Relaxed structures: P-3m1 TiS2(0001) on Fm-3m K2SnCl6(111)

4 cells of TiS2(0001) on 1 of K2SnCl6(111), with [2-1-10] along [10-1]; the film is strained by +2.4% and +2.4% in the plane and −1.6% along its normal. The learned potential PET-MAD placed the film on the substrate, for up to three pairs of terminations. DFT then relaxed up to 6 Å on each side of the interface, with the rest of the substrate held and the rest of the film rigid, and the same atoms of each slab alone.

The interface (24 Cl, 8 K, 32 S, 4 Sn and 16 Ti atoms), relaxed in r2SCAN+rVV10:
84
Lattice="6.9867 0 0 -3.4934 6.0507 0 0 0 56" pbc="T T F"
Cl 1.737 1.013 6.748
Cl 3.498 4.041 6.743
Cl 5.242 1 6.756
K 0 4.032 7.066
Sn -3.492 6.048 8.112
Cl -0.003 1.97 9.571
K 3.493 2.018 9.619
Cl -1.781 5.066 9.569
Cl 1.79 5.059 9.569
K 0 0 12.44
Cl 3.493 0.028 12.459
Cl 1.77 3.012 12.459
Cl 5.216 3.012 12.459
Sn 3.493 2.017 13.866
Cl 1.77 1.022 15.273
Cl 5.216 1.022 15.273
K 0 4.034 15.292
Cl 3.493 4.006 15.273
K 3.493 2.017 18.144
Cl 0 2.044 18.164
Cl -1.723 5.029 18.164
Cl 1.723 5.029 18.164
Sn 0 4.034 19.571
K 0 0 20.997
Cl -1.723 3.039 20.977
Cl 1.723 3.039 20.977
Cl 0 6.023 20.977
K -0.002 4.035 23.842
Cl 1.778 0.866 23.865
Cl 5.343 1.111 23.864
Cl 3.35 4.075 23.865
Sn 6.983 0.001 25.305
K 3.489 2.018 26.456
Cl 0.149 2.018 26.652
Cl -1.828 4.912 26.654
Cl 1.666 5.177 26.654
S 3.486 0.016 29.638
S 1.749 3.03 29.638
S 5.228 3.029 29.638
S 6.98 0.008 29.66
Ti 1.735 1.026 31.024
Ti 5.239 1 31.022
Ti -0.01 4.041 30.996
Ti 3.497 4.046 31.025
S -0.005 2.035 32.385
S 3.486 2.025 32.396
S -1.744 5.043 32.386
S 1.732 5.047 32.386
S 3.487 0.01 35.316
S 6.98 0.01 35.316
S 1.74 3.036 35.316
S 5.233 3.036 35.316
Ti 1.74 1.018 36.688
Ti 5.233 1.018 36.688
Ti -0.007 4.044 36.688
Ti 3.487 4.044 36.688
S -0.006 2.027 38.06
S 3.487 2.027 38.06
S -1.753 5.053 38.06
S 1.74 5.053 38.06
S 3.487 0.01 40.95
S 6.98 0.01 40.95
S 1.74 3.036 40.95
S 5.233 3.036 40.95
Ti 1.74 1.018 42.322
Ti 5.233 1.018 42.322
Ti -0.007 4.044 42.322
Ti 3.487 4.044 42.322
S -0.006 2.027 43.695
S 3.487 2.027 43.695
S -1.753 5.053 43.695
S 1.74 5.053 43.695
S 3.485 0.011 46.579
S 6.979 0.011 46.579
S 1.738 3.036 46.579
S 5.232 3.036 46.579
Ti 1.734 1.008 47.946
Ti 5.227 1.008 47.946
Ti -0.013 4.033 47.946
Ti 3.481 4.033 47.946
S -0.009 2.026 49.316
S 3.485 2.026 49.316
S -1.755 5.051 49.316
S 1.738 5.051 49.316

The strained slab of P-3m1 TiS2(0001) alone (32 S and 16 Ti atoms), relaxed in r2SCAN+rVV10:
48
Lattice="6.9867 0 0 -3.4934 6.0507 0 0 0 33.6" pbc="T T F"
S -0.002 0.012 6.982
S 3.491 0.012 6.982
S -1.749 3.038 6.982
S 1.744 3.038 6.982
Ti 1.745 1.02 8.355
Ti 5.238 1.02 8.355
Ti -0.002 4.045 8.355
Ti 3.491 4.045 8.355
S -0.002 2.029 9.727
S 3.492 2.029 9.727
S -1.749 5.054 9.727
S 1.745 5.054 9.727
S -0.002 0.012 12.617
S 3.491 0.012 12.617
S -1.749 3.038 12.617
S 1.744 3.038 12.617
Ti 1.745 1.02 13.989
Ti 5.238 1.02 13.989
Ti -0.002 4.045 13.989
Ti 3.491 4.045 13.989
S -0.002 2.029 15.361
S 3.492 2.029 15.361
S -1.749 5.054 15.361
S 1.745 5.054 15.361
S -0.002 0.012 18.251
S 3.491 0.012 18.251
S -1.749 3.038 18.251
S 1.744 3.038 18.251
Ti 1.745 1.02 19.623
Ti 5.238 1.02 19.623
Ti -0.002 4.045 19.623
Ti 3.491 4.045 19.623
S -0.002 2.029 20.996
S 3.492 2.029 20.996
S -1.749 5.054 20.996
S 1.745 5.054 20.996
S -0.004 0.013 23.88
S 3.49 0.013 23.88
S -1.75 3.038 23.88
S 1.743 3.038 23.88
Ti 1.739 1.01 25.247
Ti 5.232 1.01 25.247
Ti -0.008 4.035 25.247
Ti 3.486 4.035 25.247
S -0.004 2.027 26.618
S 3.489 2.027 26.618
S -1.751 5.053 26.618
S 1.743 5.053 26.618
